Relaxed surfaces of AlGaAu2O4 (P-3m1)

Miller indices refer to the conventional cell with roughly a = 3.0 Å, c = 12.1 Å. A slab's termination, or an adsorbate's site, needn't be the most stable one. Unless it was free, the lattice is the bulk crystal's, which may come from another functional.

A (10-10) slab (4 Al, 8 Au, 4 Ga and 16 O atoms), relaxed in r2SCAN:
32
Lattice="2.9507 0 0 0 12.2806 0 0 0 23.5897" pbc="T T F"
O 0 7.129 7.029
Au 0 9.225 7.072
O 0 11.305 7.278
Ga 1.475 6.34 7.894
Al 1.475 12.027 8.091
O 0 5.129 8.638
Au 0 3.023 8.707
O 0 0.91 8.794
O 1.475 7.115 9.673
Au 1.475 9.211 9.713
O 1.475 11.317 9.785
Al 0 0.023 10.546
Ga 0 6.077 10.475
Au 1.475 3.039 11.328
O 1.475 5.133 11.35
O 1.475 0.939 11.357
O 0 7.147 12.24
O 0 11.342 12.232
Au 0 9.242 12.261
Al 1.475 12.258 13.043
Ga 1.475 6.204 13.115
O 0 0.964 13.804
Au 0 3.069 13.877
O 0 5.166 13.916
O 1.475 11.371 14.796
Au 1.475 9.258 14.883
O 1.475 7.151 14.952
Al 0 0.253 15.498
Ga 0 5.941 15.696
O 1.475 0.975 16.311
Au 1.475 3.055 16.518
O 1.475 5.152 16.561

A (01-11) slab (5 Al, 10 Au, 5 Ga and 20 O atoms), relaxed in r2SCAN with the first 16 atoms held:
40
Lattice="2.9507 0 0 -1.4753 12.5437 0 0 0 27.5893" pbc="T T F"
Ga 0 7.053 11.507
O 0 12.502 12.114
O 1.475 6.24 12.546
Au 0 10.441 12.542
Al 0 1.041 12.758
Au 1.475 4.185 12.974
O 0 8.386 12.97
O 1.475 2.124 13.403
Ga 1.475 7.573 14.009
O 0 0.478 14.615
O 0 6.761 15.048
Au 1.475 10.961 15.044
Al 1.475 1.562 15.26
Au 0 4.706 15.476
O 1.475 8.906 15.472
O 0 2.645 15.905
O 0 11.38 7.344
Au 0 9.365 7.519
O 0 7.313 7.901
Al 1.475 12.368 8.02
O 1.475 0.946 8.465
Ga 1.475 6.709 8.911
O 1.475 11.925 9.835
O 0 5.712 9.895
Au 1.475 9.898 10.113
Al 1.475 0.564 10.264
Au 0 3.684 10.389
O 1.475 7.853 10.484
O 0 1.664 10.922
Ga 0 8.12 16.556
O 1.475 0.991 17.164
O 1.475 7.272 17.605
Au 0 11.498 17.59
Al 0 2.219 17.67
O 0 9.482 18.013
Au 1.475 5.165 18.061
O 1.475 3.087 18.336
Ga 1.475 8.56 19.125
O 0 8.176 20.19
Au 0 5.918 20.369
